Relaxed structures from a DFT study of B on C's site next to F on C's site in SiC (P63mc); 4H polytype

They can include metastable forms, forms that only their symmetry keeps from distorting, and reference structures, such as a clean host or a free molecule. Many lattices were held, and may come from another functional. Learned potentials proposed many of the starting structures, and made any amorphous part.

A supercell with the defect (1 B, 46 C, 1 F and 48 Si atoms, charge +2), relaxed in r2SCAN:
96
Lattice="9.2337 5.3311 0 -9.2337 5.3311 0 0 5.3311 10.0772" pbc="T T T"
Si 1.579 2.655 0.009
Si 4.618 2.702 0.01
Si -6.159 5.333 0.022
Si 0.01 5.322 0.021
Si 3.054 5.309 0.011
Si 6.169 5.326 0.02
Si -1.53 8.028 0.008
Si 1.508 7.978 0.012
Si 0.031 10.633 0.007
Si -1.244 2.494 0.094
Si -3.076 5.643 0.114
Si 4.347 7.84 0.117
B -1.583 2.69 1.895
C 1.567 2.664 1.889
C -6.157 5.33 1.895
C -3.093 5.35 1.9
C 3.073 5.328 1.892
C 6.136 5.301 1.893
C 0.016 5.36 1.894
C -4.622 7.998 1.891
C -1.539 8 1.892
C 1.534 7.997 1.892
C 4.589 7.997 1.902
C 0.016 10.636 1.889
Si 0.032 1.757 2.52
Si 1.535 4.437 2.527
Si 4.606 4.434 2.524
Si -4.633 4.45 2.532
Si -1.518 4.487 2.541
Si -6.151 7.108 2.525
Si -3.084 7.15 2.54
Si 0.003 7.118 2.527
Si 3.037 7.09 2.546
Si 6.126 7.068 2.535
Si -1.536 9.779 2.523
Si 1.541 9.765 2.529
C 1.538 4.441 4.417
C -1.539 4.466 4.434
C -6.157 7.103 4.415
C -3.08 7.111 4.42
C 0.003 7.111 4.418
C 3.075 7.106 4.422
C 6.137 7.102 4.431
C -4.621 9.771 4.416
C -1.538 9.777 4.415
C 1.542 9.772 4.419
C 4.621 9.771 4.414
C 0.006 12.436 4.421
Si -3.077 5.331 5.041
Si 0.003 5.334 5.04
Si 3.073 5.328 5.038
Si -7.697 7.996 5.034
Si -4.629 7.995 5.016
Si -1.531 7.999 5.017
Si 1.539 7.999 5.038
Si 4.614 7.995 5.042
Si 7.692 8.002 5.016
Si -3.082 10.668 5.017
Si 0.004 10.667 5.034
Si 3.078 10.66 5.036
C 0.009 5.331 6.924
C -4.621 7.994 6.927
C -1.538 7.995 6.933
C 1.544 7.993 6.922
C 4.616 7.996 6.93
C -6.153 10.66 6.933
C -3.078 10.663 6.93
C 0.001 10.661 6.928
C 3.08 10.663 6.927
C 6.152 10.663 6.932
C -1.54 13.326 6.919
C 1.542 13.325 6.926
Si -3.082 8.887 7.353
Si -1.532 6.202 7.535
Si -6.166 8.887 7.541
Si 0.018 8.889 7.536
Si 3.079 8.886 7.545
Si 6.158 8.884 7.55
Si 4.616 11.543 7.542
Si -4.623 11.558 7.541
Si -1.531 11.557 7.536
Si 0 14.214 7.539
Si 1.54 6.22 7.553
Si 1.54 11.551 7.551
F -3.142 8.922 9.177
C -1.526 6.191 9.42
C -6.158 8.89 9.446
C 0.031 8.889 9.42
C 3.087 8.887 9.442
C 6.16 8.892 9.449
C -1.531 11.545 9.445
C 4.626 11.549 9.448
C -4.622 11.552 9.446
C 0.005 14.208 9.439
C 1.552 6.214 9.453
C 1.535 11.545 9.45

A supercell with the defect (1 B, 46 C, 1 F and 48 Si atoms, charge +2), relaxed in HSE06:
96
Lattice="9.2337 5.3311 0 -9.2337 5.3311 0 0 5.3311 10.0772" pbc="T T T"
Si 1.579 2.655 0.009
Si 4.617 2.702 0.01
Si -6.16 5.334 0.022
Si 0.011 5.323 0.02
Si 3.054 5.309 0.011
Si 6.169 5.326 0.02
Si -1.529 8.029 0.008
Si 1.508 7.978 0.011
Si 0.031 10.633 0.007
Si -1.242 2.493 0.093
Si -3.076 5.645 0.114
Si 4.345 7.839 0.118
B -1.583 2.69 1.895
C 1.567 2.664 1.889
C -6.157 5.33 1.895
C 3.073 5.328 1.892
C 6.136 5.3 1.894
C -3.093 5.351 1.901
C 0.016 5.361 1.894
C -4.621 7.998 1.891
C -1.539 8 1.892
C 1.535 7.997 1.892
C 4.588 7.997 1.903
C 0.016 10.636 1.888
Si 0.033 1.757 2.52
Si 1.535 4.437 2.527
Si 4.605 4.434 2.524
Si -4.633 4.45 2.532
Si -1.517 4.489 2.541
Si -6.15 7.108 2.525
Si 0.003 7.119 2.527
Si 3.037 7.09 2.546
Si 6.125 7.067 2.536
Si -3.084 7.15 2.541
Si -1.536 9.779 2.523
Si 1.541 9.765 2.529
C 1.538 4.44 4.417
C -1.539 4.466 4.434
C -6.157 7.103 4.416
C -3.08 7.111 4.421
C 0.003 7.111 4.418
C 3.075 7.105 4.422
C 6.136 7.101 4.431
C -4.622 9.77 4.416
C -1.538 9.777 4.416
C 1.542 9.771 4.418
C 4.62 9.771 4.415
C 0.007 12.436 4.42
Si -3.077 5.332 5.041
Si 0.003 5.334 5.039
Si 3.073 5.327 5.038
Si -7.697 7.995 5.034
Si -4.629 7.995 5.016
Si -1.531 7.999 5.017
Si 1.539 7.999 5.038
Si 4.614 7.995 5.042
Si 7.692 8.002 5.014
Si -3.083 10.668 5.017
Si 0.004 10.667 5.034
Si 3.078 10.66 5.036
C 0.009 5.331 6.924
C -4.622 7.994 6.928
C -1.537 7.994 6.934
C 1.544 7.993 6.922
C 4.616 7.997 6.93
C -6.154 10.66 6.934
C -3.078 10.664 6.931
C 0.001 10.662 6.928
C 3.08 10.663 6.927
C 6.152 10.663 6.932
C -1.54 13.327 6.918
C 1.542 13.325 6.926
Si -3.083 8.887 7.355
Si -1.531 6.201 7.534
Si -6.166 8.887 7.541
Si 0.019 8.889 7.535
Si 3.079 8.886 7.545
Si 6.158 8.884 7.549
Si 4.615 11.543 7.542
Si -4.623 11.558 7.541
Si -1.531 11.558 7.535
Si 0 14.214 7.538
Si 1.54 6.22 7.553
Si 1.54 11.551 7.551
F -3.143 8.922 9.179
C -1.526 6.19 9.419
C -6.159 8.89 9.446
C 0.032 8.89 9.419
C 3.087 8.887 9.442
C 6.16 8.891 9.449
C -1.53 11.546 9.444
C 1.536 11.545 9.45
C 4.626 11.549 9.448
C -4.622 11.553 9.446
C 0.005 14.208 9.438
C 1.551 6.215 9.452

A supercell with the defect (1 B, 46 C, 1 F and 48 Si atoms, charge +2), relaxed in PBEsol:
96
Lattice="9.2337 5.3311 0 -9.2337 5.3311 0 0 5.3311 10.0772" pbc="T T T"
Si 1.576 2.656 0.009
Si 4.618 2.697 0.009
Si -6.162 5.335 0.021
Si 0.013 5.324 0.02
Si 3.058 5.313 0.011
Si 6.169 5.323 0.019
Si -1.53 8.023 0.008
Si 1.513 7.979 0.011
Si 0.029 10.635 0.007
Si -1.252 2.498 0.092
Si -3.078 5.62 0.105
Si 4.367 7.853 0.109
B -1.584 2.691 1.901
C 1.566 2.664 1.89
C -6.157 5.33 1.895
C -3.093 5.348 1.903
C 3.074 5.329 1.892
C 6.136 5.298 1.894
C 0.017 5.362 1.894
C -4.622 7.996 1.891
C -1.539 7.999 1.892
C 1.536 7.998 1.892
C 4.591 7.998 1.905
C 0.015 10.636 1.889
Si 0.033 1.757 2.518
Si -4.632 4.45 2.533
Si 1.536 4.437 2.526
Si 4.605 4.432 2.524
Si -1.517 4.491 2.543
Si -6.15 7.108 2.525
Si -3.084 7.147 2.537
Si 0.004 7.12 2.526
Si 3.04 7.091 2.542
Si 6.124 7.064 2.538
Si -1.536 9.778 2.522
Si 1.542 9.765 2.529
C 1.539 4.441 4.415
C -1.538 4.466 4.435
C -6.158 7.103 4.416
C -3.08 7.11 4.42
C 0.004 7.111 4.418
C 3.076 7.106 4.42
C 6.137 7.102 4.433
C -4.621 9.77 4.416
C -1.538 9.777 4.416
C 1.542 9.772 4.418
C 4.621 9.771 4.416
C 0.006 12.436 4.419
Si -3.077 5.331 5.042
Si 0.004 5.335 5.04
Si 3.073 5.329 5.037
Si -7.697 7.996 5.033
Si -4.629 7.995 5.015
Si -1.532 7.999 5.016
Si 1.54 8 5.037
Si 4.613 7.996 5.043
Si 7.692 8.003 5.014
Si -3.082 10.666 5.016
Si 0.005 10.667 5.033
Si 3.078 10.66 5.036
C 0.01 5.33 6.924
C -4.624 7.992 6.93
C -1.535 7.992 6.936
C 1.545 7.993 6.921
C 4.616 7.997 6.93
C -6.155 10.661 6.932
C -3.078 10.666 6.934
C 0.002 10.662 6.926
C 3.079 10.663 6.927
C 6.152 10.661 6.932
C -1.54 13.327 6.916
C 1.541 13.325 6.924
Si -3.083 8.887 7.338
Si -1.532 6.198 7.535
Si -6.169 8.889 7.541
Si 0.021 8.891 7.535
Si 3.079 8.887 7.546
Si 6.158 8.882 7.55
Si 4.615 11.54 7.543
Si -4.626 11.559 7.541
Si -1.529 11.559 7.536
Si 0 14.214 7.538
Si 1.54 6.221 7.553
Si 1.54 11.551 7.551
F -3.162 8.932 9.236
C -1.529 6.188 9.418
C -6.16 8.893 9.444
C 0.032 8.892 9.418
C 3.087 8.888 9.442
C 6.16 8.889 9.448
C -1.529 11.543 9.442
C 1.538 11.546 9.449
C 4.63 11.549 9.446
C -4.625 11.552 9.444
C 0.005 14.207 9.437
C 1.549 6.216 9.452

A supercell with the defect (1 B, 46 C, 1 F and 48 Si atoms, charge +2), relaxed in RPBE:
96
Lattice="9.2337 5.3311 0 -9.2337 5.3311 0 0 5.3311 10.0772" pbc="T T T"
Si 1.575 2.656 0.009
Si 4.618 2.697 0.009
Si -6.162 5.335 0.021
Si 0.012 5.324 0.02
Si 3.058 5.313 0.01
Si 6.168 5.324 0.019
Si -1.531 8.023 0.007
Si 1.513 7.98 0.01
Si 0.028 10.635 0.007
Si -1.249 2.497 0.096
Si -3.078 5.623 0.106
Si 4.364 7.852 0.11
B -1.582 2.69 1.902
C 1.566 2.664 1.89
C -6.157 5.33 1.895
C -3.092 5.347 1.902
C 3.074 5.329 1.892
C 6.137 5.299 1.894
C 0.017 5.361 1.894
C -4.622 7.996 1.891
C -1.539 7.998 1.891
C 1.536 7.998 1.892
C 4.592 7.998 1.904
C 0.015 10.637 1.889
Si 0.031 1.758 2.519
Si -4.632 4.45 2.533
Si 1.536 4.437 2.526
Si 4.605 4.433 2.523
Si -1.517 4.488 2.542
Si -6.15 7.108 2.525
Si -3.083 7.146 2.537
Si 0.004 7.12 2.526
Si 3.041 7.092 2.542
Si 6.126 7.066 2.537
Si -1.536 9.778 2.522
Si 1.542 9.765 2.529
C 1.539 4.441 4.415
C -1.538 4.466 4.434
C -6.158 7.103 4.416
C -3.079 7.11 4.42
C 0.004 7.111 4.418
C 3.076 7.106 4.42
C 6.137 7.102 4.432
C -4.622 9.771 4.416
C -1.538 9.777 4.415
C 1.542 9.772 4.418
C 4.621 9.771 4.415
C 0.007 12.436 4.419
Si -3.077 5.331 5.041
Si 0.004 5.334 5.039
Si 3.073 5.329 5.036
Si -7.697 7.996 5.034
Si -4.629 7.994 5.014
Si -1.531 7.999 5.015
Si 1.54 8 5.037
Si 4.613 7.996 5.042
Si 7.693 8.002 5.014
Si -3.082 10.667 5.015
Si 0.005 10.667 5.033
Si 3.078 10.66 5.036
C 0.009 5.33 6.924
C -4.625 7.992 6.93
C -1.534 7.992 6.936
C 1.545 7.993 6.921
C 4.616 7.997 6.93
C -6.155 10.661 6.932
C -3.078 10.667 6.934
C 0.002 10.662 6.926
C 3.079 10.663 6.927
C 6.152 10.661 6.931
C -1.54 13.327 6.916
C 1.541 13.325 6.925
Si -3.083 8.887 7.329
Si -1.532 6.199 7.535
Si -6.169 8.89 7.542
Si 0.02 8.891 7.536
Si 3.079 8.887 7.546
Si 6.158 8.882 7.55
Si 4.615 11.54 7.543
Si -4.626 11.559 7.541
Si -1.528 11.559 7.536
Si 0 14.214 7.539
Si 1.539 6.221 7.553
Si 1.54 11.551 7.551
F -3.161 8.931 9.252
C -1.53 6.189 9.418
C -6.16 8.893 9.444
C 0.03 8.893 9.418
C 3.087 8.888 9.442
C 6.16 8.889 9.448
C -1.529 11.542 9.442
C 1.538 11.546 9.449
C 4.63 11.549 9.446
C -4.625 11.552 9.444
C 0.005 14.208 9.437
C 1.548 6.216 9.451
